Relaxed crystal structures

Na2MgF4 (Pbca), relaxed in r2SCAN+rVV10:
{"group": "Pbca", "cell": {"a": 5.335, "b": 5.49, "c": 11.444}, "sites": [["Na", "8c", 0.0042, 0.0597, 0.3465], ["Mg", "4a", 0, 0, 0], ["F", "8c", 0.1984, 0.2984, 0.032], ["F", "8c", -0.0872, -0.0326, 0.1653]]}

PdF2 (P42/mnm), relaxed in r2SCAN+rVV10:
{"group": "P4_2/mnm", "cell": {"a": 4.989, "c": 3.343}, "sites": [["Pd", "2a", 0, 0, 0], ["F", "4f", 0.303, 0.303, 0]]}

Na2MgF4 (Pbam), relaxed in r2SCAN+rVV10:
{"group": "Pbam", "cell": {"a": 5.492, "b": 9.489, "c": 3.094}, "sites": [["Na", "4h", 0.0667, 0.3191, 0.5], ["Mg", "2a", 0, 0, 0], ["F", "4h", 0.2256, 0.0455, 0.5], ["F", "4g", 0.3659, 0.3103, 0]]}

Li2BeF4 (Cmcm), relaxed in r2SCAN+rVV10:
{"group": "Cmcm", "cell": {"a": 5.341, "b": 7.98, "c": 5.866}, "sites": [["Li", "4a", 0, 0, 0], ["Li", "4c", 0, 0.6651, 0.25], ["Be", "4c", 0, 0.3532, 0.25], ["F", "8f", 0, 0.2435, 0.0362], ["F", "8g", 0.2307, 0.476, 0.25]]}

Li2BeF4 (Fddd), relaxed in r2SCAN+rVV10:
{"group": "Fddd", "origin": 2, "cell": {"a": 5.717, "b": 10.192, "c": 8.859}, "sites": [["Li", "16g", 0.125, 0.125, 0.4269], ["Be", "8a", 0.125, 0.125, 0.125], ["F", "32h", -0.0269, 0.0431, 0.2343]]}
